Relaxed structures from a DFT study of La on Mo's site in free-standing monolayer 2H-MoS2

They can include metastable forms and reference structures, such as a clean host or a free molecule. Learned potentials proposed many of the starting structures, and made any amorphous part.

A slab (LaMo35S72, charge -1), relaxed in HSE06:
108
Lattice="18.902 0 0 -9.451 16.3696 0 0 0 19" pbc="T T F"
S 0 2.212 7.875
S -7.553 15.276 7.882
S 7.554 15.277 7.884
S 3.136 1.808 8.005
S 6.313 1.823 7.979
S 9.451 1.822 7.982
S 12.589 1.823 7.979
S 15.765 1.809 8.005
S 7.88 4.549 7.981
S 11.022 4.549 7.981
S 4.735 4.555 7.98
S 14.167 4.555 7.98
S -1.609 4.696 7.964
S 1.609 4.696 7.964
S -3.158 7.317 7.973
S 0 7.341 7.97
S 3.159 7.317 7.973
S 6.303 7.272 7.982
S 9.451 7.268 7.98
S 12.599 7.272 7.982
S -4.697 9.981 7.972
S -1.565 10.012 7.975
S 1.566 10.012 7.975
S 4.697 9.981 7.972
S 7.869 9.985 7.98
S 11.033 9.985 7.98
S -6.21 12.638 7.968
S 6.21 12.639 7.968
S -3.103 12.703 7.971
S 0 12.721 7.975
S 3.103 12.703 7.971
S 9.451 12.719 7.994
S -4.587 15.415 7.966
S -1.539 15.447 7.973
S 1.539 15.447 7.973
S 4.588 15.416 7.966
La 0.002 0.009 9.464
Mo 4.73 2.73 9.522
Mo 7.88 2.732 9.529
Mo 11.022 2.732 9.529
Mo 14.172 2.73 9.522
Mo -1.596 2.915 9.512
Mo 1.595 2.916 9.513
Mo -3.178 5.524 9.527
Mo 3.178 5.524 9.527
Mo 6.306 5.457 9.529
Mo 9.451 5.455 9.529
Mo 12.596 5.457 9.529
Mo 0 5.556 9.525
Mo -4.723 8.189 9.531
Mo -1.576 8.215 9.531
Mo 1.576 8.215 9.531
Mo 4.723 8.189 9.531
Mo 7.877 8.174 9.529
Mo 11.025 8.174 9.529
Mo -6.257 10.859 9.527
Mo -3.128 10.899 9.531
Mo 0 10.915 9.533
Mo 3.129 10.899 9.531
Mo 6.257 10.859 9.527
Mo 9.451 10.897 9.522
Mo -7.767 13.527 9.512
Mo 7.768 13.528 9.512
Mo -4.651 13.596 9.525
Mo -1.552 13.628 9.531
Mo 1.553 13.628 9.531
Mo 4.651 13.597 9.525
Mo -6.138 16.289 9.513
Mo 6.139 16.29 9.513
Mo -3.082 16.361 9.527
Mo 0 16.367 9.531
Mo 3.083 16.361 9.527
S 3.128 1.804 11.025
S 15.773 1.804 11.026
S 9.451 12.729 11.036
S 6.307 1.824 11.073
S 9.451 1.824 11.077
S 12.595 1.824 11.073
S 0 2.172 11.125
S 4.732 4.55 11.072
S 7.879 4.548 11.077
S 11.023 4.548 11.077
S 14.17 4.55 11.072
S -1.605 4.68 11.08
S 1.605 4.681 11.08
S -3.159 7.313 11.087
S 0 7.334 11.089
S 3.159 7.313 11.087
S 6.304 7.271 11.077
S 9.451 7.269 11.078
S 12.598 7.271 11.077
S -4.701 9.983 11.088
S -1.566 10.012 11.089
S 1.567 10.012 11.089
S 4.701 9.983 11.088
S 7.873 9.99 11.071
S 11.029 9.99 11.071
S -6.221 12.649 11.076
S 6.222 12.649 11.076
S -3.109 12.706 11.088
S 0 12.723 11.089
S 3.109 12.706 11.088
S -7.587 15.295 11.119
S 7.588 15.297 11.118
S -4.602 15.42 11.079
S -1.543 15.449 11.087
S 1.543 15.449 11.087
S 4.602 15.42 11.079

A slab (LaMo35S72, charge -2, net moment 1 μB), relaxed in r2SCAN+rVV10:
108
Lattice="19.0338 0 0 -9.5169 16.4837 0 0 0 19" pbc="T T F"
S 6.356 1.832 7.942
S 9.521 1.833 7.939
S 12.686 1.832 7.942
S 0.003 2.171 7.863
S 4.766 4.585 7.942
S 7.936 4.58 7.938
S 11.105 4.58 7.938
S 14.275 4.585 7.942
S -1.61 4.697 7.934
S 1.616 4.697 7.934
S 6.349 7.326 7.939
S 9.52 7.324 7.938
S 12.691 7.325 7.939
S -3.173 7.361 7.929
S 0.003 7.376 7.928
S 3.179 7.361 7.929
S -4.727 10.053 7.929
S -1.573 10.079 7.928
S 1.58 10.079 7.928
S 4.734 10.053 7.929
S 7.931 10.067 7.942
S 11.11 10.067 7.942
S -6.253 12.739 7.933
S 6.26 12.739 7.934
S -3.125 12.796 7.928
S 0.003 12.809 7.928
S 3.132 12.796 7.928
S -7.634 15.399 7.862
S 7.64 15.399 7.863
S -4.64 15.533 7.933
S 4.646 15.532 7.934
S -1.551 15.554 7.929
S 1.558 15.554 7.929
S 3.163 1.824 7.976
S 15.879 1.824 7.977
S 9.52 12.836 7.975
La 0.004 0 9.502
Mo 4.766 2.75 9.496
Mo 7.939 2.75 9.493
Mo 11.103 2.75 9.494
Mo 14.276 2.749 9.497
Mo -1.608 2.907 9.5
Mo 1.617 2.905 9.5
Mo 6.352 5.497 9.494
Mo 9.52 5.495 9.493
Mo 12.689 5.497 9.494
Mo -3.189 5.559 9.496
Mo 0.003 5.58 9.497
Mo 3.196 5.559 9.496
Mo -4.749 8.246 9.493
Mo 4.756 8.246 9.493
Mo 7.934 8.237 9.493
Mo 11.106 8.237 9.493
Mo -1.582 8.269 9.494
Mo 1.589 8.27 9.493
Mo -6.296 10.94 9.495
Mo 6.303 10.94 9.495
Mo -3.145 10.976 9.493
Mo 0.003 10.989 9.492
Mo 3.152 10.976 9.493
Mo 9.52 10.985 9.496
Mo -7.804 13.634 9.499
Mo 7.811 13.634 9.499
Mo -4.681 13.694 9.496
Mo -1.559 13.723 9.493
Mo 1.566 13.722 9.493
Mo 4.688 13.694 9.496
Mo -6.191 16.428 9.499
Mo 6.198 16.426 9.5
Mo -3.104 16.469 9.495
Mo 0.003 16.477 9.493
Mo 3.11 16.469 9.496
S 3.167 1.826 11.022
S 6.358 1.833 11.048
S 9.52 1.833 11.048
S 12.683 1.833 11.048
S 15.876 1.825 11.022
S 4.768 4.587 11.048
S 7.937 4.58 11.048
S 11.104 4.58 11.049
S 14.273 4.586 11.049
S 6.35 7.325 11.048
S 9.52 7.323 11.048
S 12.691 7.325 11.048
S 7.93 10.065 11.048
S 11.11 10.065 11.048
S 9.521 12.832 11.021
S 0.004 2.173 11.138
S -1.611 4.701 11.061
S 1.618 4.7 11.061
S -3.173 7.363 11.059
S 0.003 7.379 11.061
S 3.18 7.362 11.059
S -4.726 10.053 11.059
S -1.572 10.08 11.058
S 1.579 10.08 11.058
S 4.732 10.052 11.059
S -6.25 12.736 11.06
S 6.257 12.736 11.06
S -3.123 12.795 11.06
S 0.003 12.809 11.057
S 3.13 12.794 11.06
S -7.632 15.398 11.138
S 7.639 15.397 11.138
S -4.636 15.532 11.06
S 4.642 15.531 11.061
S -1.55 15.553 11.059
S 1.556 15.553 11.059

A slab (LaMo35S72, charge -2, net moment 1 μB), relaxed in HSE06:
108
Lattice="18.902 0 0 -9.451 16.3696 0 0 0 19" pbc="T T F"
S -0.001 2.166 7.871
S -1.603 4.669 7.946
S 1.604 4.666 7.946
S -3.154 7.311 7.945
S 0 7.327 7.943
S 3.154 7.311 7.944
S -4.697 9.983 7.945
S -1.565 10.01 7.945
S 1.565 10.009 7.945
S 4.697 9.983 7.945
S -6.212 12.648 7.947
S 6.211 12.647 7.946
S -3.107 12.707 7.944
S 0 12.72 7.945
S 3.106 12.706 7.944
S -7.575 15.286 7.867
S 7.573 15.287 7.872
S -4.609 15.425 7.946
S -1.543 15.446 7.945
S 1.542 15.446 7.945
S 4.605 15.423 7.947
S 3.143 1.814 7.986
S 6.311 1.82 7.956
S 9.451 1.821 7.955
S 12.592 1.82 7.956
S 15.763 1.812 7.989
S 7.879 4.549 7.954
S 11.024 4.548 7.954
S 4.732 4.556 7.956
S 14.171 4.554 7.956
S 6.302 7.275 7.955
S 9.451 7.272 7.954
S 12.6 7.274 7.955
S 7.871 9.994 7.956
S 11.031 9.994 7.957
S 9.452 12.741 7.987
Mo 4.732 2.732 9.501
Mo 7.881 2.732 9.501
Mo 11.022 2.731 9.502
Mo 14.172 2.731 9.501
Mo -1.6 2.889 9.501
Mo 1.605 2.885 9.5
Mo -3.172 5.521 9.501
Mo 0.001 5.542 9.501
Mo 3.171 5.521 9.501
Mo 6.306 5.459 9.501
Mo 9.451 5.456 9.501
Mo 12.597 5.459 9.501
Mo -4.72 8.188 9.502
Mo -1.574 8.212 9.501
Mo 1.575 8.212 9.502
Mo 4.719 8.188 9.501
Mo 7.876 8.179 9.501
Mo 11.026 8.179 9.501
Mo -6.255 10.863 9.502
Mo -3.127 10.9 9.502
Mo 0 10.913 9.502
Mo 3.126 10.9 9.502
Mo 6.255 10.863 9.502
Mo 9.451 10.906 9.501
Mo -7.754 13.536 9.501
Mo 7.754 13.537 9.501
Mo -4.652 13.599 9.501
Mo -1.552 13.627 9.502
Mo 1.552 13.627 9.502
Mo 4.651 13.598 9.502
Mo -6.149 16.317 9.5
Mo 6.148 16.309 9.501
La -9.445 16.366 9.498
Mo -3.084 16.355 9.501
Mo 0 16.363 9.502
Mo 3.083 16.356 9.502
S 3.143 1.814 11.015
S 6.311 1.82 11.046
S 9.451 1.821 11.048
S 12.592 1.82 11.047
S 15.763 1.812 11.014
S 7.878 4.549 11.048
S 11.024 4.549 11.049
S 4.731 4.556 11.046
S 14.171 4.555 11.046
S 6.302 7.274 11.048
S 9.451 7.272 11.049
S 12.6 7.274 11.048
S 7.871 9.994 11.046
S 11.031 9.994 11.046
S 9.452 12.741 11.015
S -0.001 2.165 11.129
S -1.603 4.669 11.056
S 1.604 4.665 11.056
S -3.154 7.311 11.058
S 0 7.326 11.06
S 3.154 7.31 11.058
S -4.697 9.983 11.058
S -1.565 10.009 11.058
S 1.565 10.009 11.058
S 4.697 9.982 11.059
S -6.212 12.649 11.056
S 6.212 12.648 11.057
S -3.107 12.707 11.06
S 0 12.72 11.058
S 3.106 12.706 11.06
S -7.576 15.288 11.133
S 7.576 15.288 11.129
S -4.609 15.425 11.056
S -1.543 15.446 11.058
S 1.542 15.446 11.059
S 4.606 15.423 11.057

A slab (LaMo35S72, charge +1), relaxed in HSE06:
108
Lattice="18.902 0 0 -9.451 16.3696 0 0 0 19" pbc="T T F"
S -3.162 7.288 7.726
S 12.574 7.261 7.745
S -4.722 9.99 7.726
S -1.562 10.013 7.716
S 1.593 10.019 7.736
S 0.02 12.742 7.736
S 6.254 1.831 7.821
S 9.439 1.83 7.78
S 12.613 1.823 7.82
S 4.711 4.503 7.821
S 7.856 4.537 7.784
S 11.008 4.538 7.77
S 14.162 4.512 7.8
S -1.593 4.58 7.847
S 1.576 4.629 7.825
S 0.004 7.304 7.75
S 3.167 7.289 7.765
S 6.304 7.261 7.78
S 9.433 7.266 7.77
S 4.738 10.006 7.776
S 7.884 10.013 7.82
S 10.988 10.01 7.8
S -6.284 12.703 7.849
S -3.125 12.723 7.751
S 3.167 12.743 7.786
S -4.656 15.422 7.826
S -1.557 15.47 7.765
S 1.582 15.471 7.776
S 6.306 12.728 7.895
S 4.724 15.468 7.894
S 3.045 1.76 7.973
S 15.805 1.797 7.983
S 9.457 12.789 7.983
S 0.002 1.95 8.119
S -7.765 15.399 8.121
S 7.847 15.445 8.177
Mo 9.455 0.003 9.32
Mo 7.863 2.726 9.342
Mo 11.009 2.735 9.337
Mo 6.291 5.448 9.341
Mo 9.438 5.45 9.322
Mo -3.192 5.529 9.323
Mo 12.58 5.459 9.314
Mo -1.581 8.217 9.279
Mo 1.579 8.219 9.298
Mo 4.729 8.189 9.32
Mo 7.872 8.168 9.337
Mo 11.016 8.167 9.314
Mo 14.17 8.182 9.275
Mo -6.261 10.843 9.324
Mo -3.127 10.894 9.279
Mo 0.008 10.919 9.278
Mo 3.142 10.911 9.316
Mo -1.545 13.629 9.299
Mo 1.568 13.638 9.316
Mo 12.549 0.007 9.373
Mo 4.699 2.714 9.407
Mo 14.151 2.733 9.409
Mo 3.169 5.508 9.353
Mo -0.008 5.56 9.365
Mo 6.279 10.866 9.373
Mo 9.442 10.889 9.41
Mo -4.642 13.585 9.365
Mo 4.675 13.613 9.408
Mo -3.098 16.362 9.353
Mo -1.644 2.919 9.543
Mo 1.553 2.973 9.488
Mo -7.75 13.49 9.544
Mo -6.103 16.23 9.488
Mo 7.787 13.564 9.556
Mo 6.188 16.331 9.555
La 0.099 0.06 10.289
S -3.171 7.346 10.845
S 12.601 7.276 10.847
S -4.676 9.953 10.845
S -1.562 10.013 10.831
S 1.56 10.019 10.85
S 0.005 12.713 10.85
S 6.315 1.818 10.915
S 9.441 1.818 10.88
S 12.542 1.834 10.923
S 7.876 4.548 10.883
S 4.73 4.561 10.914
S 11.01 4.559 10.873
S 14.138 4.602 10.891
S -1.662 4.807 10.948
S 3.156 7.338 10.873
S 6.293 7.269 10.88
S 9.452 7.257 10.873
S -0.012 7.385 10.867
S 7.857 9.946 10.922
S 11.053 9.944 10.891
S 4.685 9.972 10.888
S -6.121 12.529 10.948
S -3.063 12.669 10.868
S 3.083 12.694 10.901
S -1.52 15.436 10.873
S 1.527 15.443 10.888
S 3.066 1.773 10.978
S 15.687 1.886 11.037
S 1.61 4.794 10.97
S 6.171 12.592 10.988
S 9.475 12.642 11.039
S -4.497 15.369 10.97
S 4.539 15.42 10.988
S -0.052 2.506 11.27
S -7.311 15.075 11.27
S 7.423 15.199 11.284

A slab (LaMo35S72, net moment 1 μB), relaxed in HSE06:
108
Lattice="18.902 0 0 -9.451 16.3696 0 0 0 19" pbc="T T F"
S 0.011 2.319 7.794
S -7.437 15.219 7.794
S 7.417 15.195 7.794
S 3.177 1.834 8.003
S 15.742 1.817 8.009
S -1.615 4.729 8.011
S 1.625 4.734 8.016
S -6.163 12.606 8.011
S 6.153 12.594 8.015
S 9.445 12.724 8.009
S -4.539 15.41 8.016
S 4.532 15.401 8.015
S 6.338 1.825 8.057
S 9.452 1.82 8.082
S 12.57 1.823 8.057
S 4.75 4.576 8.057
S 7.886 4.553 8.077
S 11.019 4.551 8.076
S 14.158 4.571 8.052
S -3.158 7.325 8.072
S 3.16 7.326 8.077
S 6.302 7.276 8.082
S 9.451 7.267 8.076
S 12.601 7.275 8.077
S 0.002 7.355 8.068
S -4.687 9.972 8.072
S -1.561 10.012 8.09
S 1.56 10.01 8.092
S 4.684 9.968 8.078
S 7.863 9.974 8.057
S 11.037 9.975 8.052
S -3.081 12.693 8.068
S -0.001 12.715 8.092
S 3.077 12.689 8.072
S -1.526 15.443 8.076
S 1.524 15.442 8.078
La 9.431 16.358 9.115
Mo -1.591 2.908 9.505
Mo 1.605 2.903 9.5
Mo -7.728 13.538 9.505
Mo 7.718 13.521 9.507
Mo -6.134 16.308 9.5
Mo 6.118 16.293 9.507
Mo 9.451 0 9.639
Mo 4.738 2.735 9.576
Mo 7.884 2.736 9.624
Mo 11.022 2.734 9.623
Mo 14.172 2.732 9.574
Mo -3.176 5.512 9.605
Mo 0.002 5.543 9.591
Mo 3.181 5.516 9.61
Mo 6.311 5.46 9.624
Mo 9.454 5.458 9.628
Mo 12.596 5.458 9.62
Mo -4.725 8.185 9.633
Mo -1.577 8.209 9.639
Mo 1.577 8.209 9.642
Mo 4.726 8.184 9.639
Mo 7.879 8.178 9.623
Mo 11.025 8.179 9.619
Mo -6.265 10.863 9.605
Mo -3.13 10.899 9.639
Mo 3.127 10.896 9.644
Mo 6.261 10.858 9.612
Mo 9.452 10.907 9.574
Mo -4.65 13.599 9.591
Mo -1.553 13.63 9.642
Mo 1.549 13.629 9.644
Mo 4.644 13.594 9.596
Mo -3.083 16.366 9.61
Mo 3.083 16.363 9.612
Mo -0.001 10.912 9.654
S 3.111 1.796 11.036
S 15.799 1.788 11.035
S 0.002 2.021 11.014
S 9.448 12.788 11.035
S 7.683 15.348 11.025
S -7.699 15.361 11.013
S 14.177 4.532 11.148
S -1.59 4.621 11.13
S 1.594 4.618 11.127
S 11.014 10.011 11.148
S -6.244 12.682 11.129
S 6.238 12.676 11.137
S -4.655 15.441 11.127
S 4.646 15.434 11.137
S 6.293 1.829 11.152
S 9.453 1.831 11.18
S 12.615 1.829 11.151
S 4.731 4.535 11.152
S 7.88 4.55 11.176
S 11.029 4.549 11.174
S -3.159 7.29 11.184
S -0.001 7.302 11.185
S 3.159 7.291 11.191
S 6.313 7.271 11.18
S 9.454 7.276 11.174
S 12.593 7.271 11.175
S -4.717 9.989 11.184
S -1.574 10.004 11.203
S 1.569 10.003 11.206
S 4.714 9.985 11.191
S 7.892 10.01 11.151
S -3.127 12.718 11.185
S -0.003 12.726 11.206
S 3.12 12.715 11.189
S -1.557 15.459 11.19
S 1.554 15.459 11.191

A slab (LaMo35S72, net moment 3 μB), relaxed in HSE06:
108
Lattice="18.902 0 0 -9.451 16.3696 0 0 0 19" pbc="T T F"
S 6.288 1.828 7.839
S 9.452 1.83 7.81
S 12.616 1.828 7.839
S 4.728 4.53 7.838
S 7.878 4.546 7.815
S 11.027 4.547 7.815
S 14.176 4.53 7.839
S -3.158 7.289 7.799
S 0.001 7.302 7.801
S 3.161 7.289 7.799
S 6.313 7.268 7.81
S 9.452 7.274 7.815
S 12.592 7.268 7.81
S -4.716 9.988 7.799
S -1.571 10.005 7.781
S 1.573 10.005 7.781
S 4.719 9.988 7.799
S 7.892 10.01 7.839
S 11.012 10.01 7.839
S -3.125 12.717 7.801
S 0.001 12.727 7.781
S 3.128 12.717 7.801
S -1.557 15.46 7.799
S 1.56 15.46 7.799
S -1.587 4.615 7.856
S 1.59 4.615 7.855
S -6.247 12.685 7.856
S 6.25 12.685 7.856
S -4.658 15.437 7.855
S 4.661 15.437 7.856
S 3.102 1.789 7.957
S 15.802 1.79 7.957
S 0.001 2.005 7.976
S 9.452 12.788 7.957
S -7.712 15.365 7.976
S 7.715 15.366 7.976
Mo -1.576 8.209 9.345
Mo 1.579 8.209 9.345
Mo -3.128 10.898 9.345
Mo 0.001 10.912 9.333
Mo 3.131 10.898 9.345
Mo -1.551 13.63 9.345
Mo 1.554 13.63 9.345
Mo 9.452 0 9.35
Mo 4.734 2.731 9.415
Mo 7.882 2.732 9.367
Mo 11.023 2.732 9.367
Mo 14.171 2.731 9.415
Mo -3.175 5.511 9.379
Mo 0.001 5.541 9.395
Mo 3.177 5.511 9.379
Mo 6.309 5.457 9.367
Mo 9.452 5.456 9.361
Mo 12.596 5.457 9.367
Mo -4.725 8.184 9.35
Mo 4.727 8.184 9.35
Mo 7.879 8.177 9.367
Mo 11.026 8.177 9.367
Mo -6.264 10.862 9.379
Mo 6.267 10.862 9.379
Mo 9.452 10.904 9.415
Mo -4.65 13.598 9.395
Mo 4.653 13.598 9.395
Mo -3.088 16.363 9.379
Mo 3.091 16.363 9.379
Mo -1.595 2.91 9.488
Mo 1.598 2.91 9.488
Mo -7.726 13.53 9.488
Mo 7.73 13.53 9.488
Mo -6.13 16.295 9.488
Mo 6.133 16.296 9.488
La 0.002 -0.001 9.91
S 6.333 1.822 10.933
S 9.452 1.817 10.908
S 12.571 1.822 10.934
S 4.746 4.571 10.933
S 7.885 4.551 10.913
S 11.02 4.551 10.913
S 14.159 4.571 10.934
S -3.157 7.324 10.911
S 3.16 7.324 10.911
S 6.302 7.275 10.908
S 9.452 7.266 10.913
S 12.603 7.275 10.908
S 0.001 7.355 10.917
S -4.685 9.971 10.911
S -1.56 10.011 10.895
S 1.563 10.011 10.895
S 4.688 9.971 10.911
S 7.865 9.974 10.934
S 11.04 9.974 10.934
S -3.079 12.691 10.917
S 0.002 12.715 10.895
S 3.082 12.691 10.917
S -1.527 15.442 10.911
S 1.529 15.442 10.911
S 3.16 1.823 10.983
S 15.744 1.823 10.984
S -1.617 4.732 10.977
S 1.62 4.732 10.977
S -6.16 12.601 10.977
S 6.163 12.601 10.977
S 9.452 12.721 10.983
S -4.541 15.403 10.977
S 4.544 15.404 10.977
S 0.001 2.339 11.218
S -7.423 15.199 11.219
S 7.426 15.199 11.218

A slab (LaMo35S72, charge -1), relaxed in HSE06:
108
Lattice="18.902 0 0 -9.451 16.3696 0 0 0 19" pbc="T T F"
S 6.308 1.825 7.916
S 9.451 1.826 7.907
S 12.594 1.825 7.916
S 0 2.154 7.909
S 4.734 4.552 7.916
S 7.879 4.551 7.907
S 11.023 4.55 7.907
S 14.168 4.552 7.916
S -1.607 4.671 7.916
S 1.607 4.672 7.916
S -3.158 7.311 7.896
S 0 7.327 7.896
S 3.158 7.311 7.896
S 6.306 7.274 7.907
S 9.451 7.273 7.907
S 12.596 7.274 7.907
S -4.699 9.981 7.896
S -1.566 10.01 7.893
S 1.566 10.01 7.893
S 4.699 9.982 7.896
S 7.877 9.996 7.916
S 11.025 9.996 7.916
S -6.21 12.644 7.916
S 6.21 12.644 7.916
S -3.107 12.708 7.896
S 0 12.723 7.893
S 3.107 12.708 7.896
S -7.587 15.295 7.909
S 7.587 15.295 7.909
S -4.603 15.428 7.916
S 4.603 15.428 7.916
S -1.542 15.451 7.896
S 1.542 15.451 7.896
S 3.135 1.812 7.968
S 15.767 1.811 7.969
S 9.451 12.751 7.969
Mo 0 10.914 9.449
Mo 4.733 2.734 9.47
Mo 7.882 2.736 9.457
Mo 11.02 2.736 9.457
Mo 14.169 2.734 9.47
Mo -1.602 2.905 9.488
Mo 1.603 2.905 9.488
Mo -3.179 5.528 9.461
Mo 3.179 5.528 9.461
Mo 6.309 5.46 9.457
Mo 9.451 5.458 9.455
Mo 12.593 5.46 9.457
Mo 0 5.552 9.465
Mo -4.722 8.188 9.453
Mo -1.576 8.215 9.452
Mo 1.576 8.215 9.452
Mo 4.722 8.188 9.453
Mo 7.878 8.178 9.457
Mo 11.024 8.178 9.457
Mo -6.255 10.854 9.461
Mo -3.126 10.9 9.452
Mo 3.126 10.9 9.452
Mo 6.254 10.854 9.461
Mo 9.451 10.906 9.47
Mo -7.738 13.532 9.488
Mo 7.738 13.532 9.488
Mo -4.644 13.596 9.464
Mo -1.55 13.629 9.452
Mo 1.55 13.629 9.452
Mo 4.644 13.595 9.465
Mo -6.136 16.308 9.488
Mo 6.135 16.307 9.488
Mo -3.075 16.361 9.461
Mo 0 16.367 9.453
Mo 3.075 16.361 9.461
La 0 0.001 9.576
S 3.152 1.821 10.997
S 6.32 1.824 11.008
S 9.451 1.823 11.003
S 12.582 1.824 11.008
S 15.75 1.821 10.998
S 4.739 4.563 11.008
S 7.881 4.552 11.005
S 11.021 4.552 11.005
S 14.163 4.563 11.008
S -1.614 4.701 11.024
S 1.614 4.701 11.024
S -3.158 7.321 11.013
S 0 7.34 11.015
S 3.157 7.32 11.013
S 6.303 7.275 11.003
S 9.451 7.271 11.005
S 12.599 7.275 11.003
S -4.691 9.977 11.013
S -1.563 10.012 11.007
S 1.563 10.012 11.007
S 4.691 9.977 11.013
S 7.87 9.986 11.008
S 11.032 9.986 11.008
S -6.188 12.623 11.024
S 6.188 12.623 11.025
S -3.095 12.702 11.015
S 0 12.72 11.007
S 3.095 12.702 11.015
S 9.451 12.732 10.998
S -4.574 15.419 11.024
S -1.534 15.446 11.013
S 1.534 15.446 11.013
S 4.574 15.419 11.025
S 0 2.223 11.107
S -7.527 15.26 11.107
S 7.527 15.26 11.107

A slab (LaMo35S72, charge +2, net moment 1 μB), relaxed in rev-vdW-DF2:
108
Lattice="19.0201 0 0 -9.5101 16.4719 0 0 0 19" pbc="T T F"
S -0.019 2.504 7.696
S -7.356 15.206 7.697
S 7.403 15.254 7.695
S 3.146 1.818 7.973
S 15.816 1.864 7.951
S -1.658 4.824 8.017
S 1.637 4.817 8.009
S -6.164 12.626 8.017
S 6.186 12.654 8.004
S 9.521 12.76 7.95
S -4.524 15.483 8.009
S 4.542 15.502 8.003
S 6.373 1.836 8.072
S 9.507 1.83 8.11
S 12.629 1.841 8.069
S 4.776 4.603 8.073
S 7.933 4.581 8.107
S 11.082 4.585 8.111
S 14.232 4.618 8.083
S 6.338 7.319 8.111
S 9.511 7.306 8.111
S 12.681 7.322 8.124
S -3.186 7.385 8.128
S -0.004 7.425 8.112
S 3.181 7.381 8.117
S -4.709 10.022 8.128
S 4.714 10.03 8.112
S 7.908 10.017 8.07
S 11.115 10.016 8.083
S -1.57 10.076 8.148
S 1.571 10.079 8.141
S -3.083 12.757 8.111
S 0.003 12.794 8.141
S 3.092 12.767 8.099
S -1.529 15.537 8.116
S 1.533 15.54 8.111
La 0.041 0.028 8.642
Mo -1.628 2.936 9.462
Mo 1.595 2.956 9.486
Mo -7.786 13.596 9.461
Mo 7.803 13.624 9.461
Mo -6.156 16.376 9.487
Mo 6.189 16.415 9.463
Mo 12.628 0.007 9.649
Mo 4.743 2.738 9.595
Mo 14.255 2.747 9.595
Mo -0.003 5.577 9.628
Mo 9.506 10.971 9.596
Mo -4.683 13.682 9.627
Mo 4.696 13.693 9.612
Mo 6.393 0.002 9.655
Mo 9.511 0.008 9.696
Mo 7.924 2.748 9.671
Mo 11.085 2.751 9.674
Mo 3.198 5.538 9.656
Mo 6.341 5.49 9.672
Mo 9.505 5.488 9.685
Mo 12.668 5.494 9.683
Mo 15.814 5.547 9.668
Mo 4.762 8.234 9.697
Mo 7.925 8.225 9.675
Mo 11.091 8.224 9.683
Mo 14.256 8.232 9.715
Mo -1.59 8.262 9.718
Mo 1.59 8.263 9.71
Mo 6.319 10.933 9.65
Mo 12.71 10.922 9.668
Mo -3.152 10.966 9.718
Mo 0.003 10.984 9.731
Mo 3.158 10.972 9.704
Mo -1.56 13.719 9.709
Mo 1.57 13.722 9.703
S 7.892 15.539 10.842
S 0.001 1.911 10.863
S -7.858 15.521 10.862
S 3.08 1.78 11.048
S 15.92 1.798 11.042
S 9.516 12.887 11.042
S 6.304 1.846 11.211
S 12.703 1.843 11.213
S 4.75 4.537 11.211
S 14.26 4.54 11.22
S -1.593 4.605 11.173
S 1.587 4.624 11.182
S 7.917 4.571 11.249
S 7.946 10.08 11.214
S 11.062 10.08 11.221
S -6.322 12.793 11.172
S 6.331 12.802 11.156
S -4.714 15.536 11.181
S 4.74 15.554 11.157
S 9.506 1.847 11.257
S 11.089 4.572 11.255
S -3.182 7.326 11.284
S 0.002 7.335 11.268
S 3.184 7.325 11.268
S 6.352 7.309 11.258
S 9.504 7.317 11.255
S 12.659 7.309 11.272
S -4.758 10.055 11.284
S -1.581 10.07 11.305
S 1.594 10.072 11.297
S 4.765 10.061 11.265
S -3.158 12.808 11.268
S 0.008 12.818 11.297
S 3.174 12.815 11.255
S -1.576 15.569 11.267
S 1.585 15.57 11.264
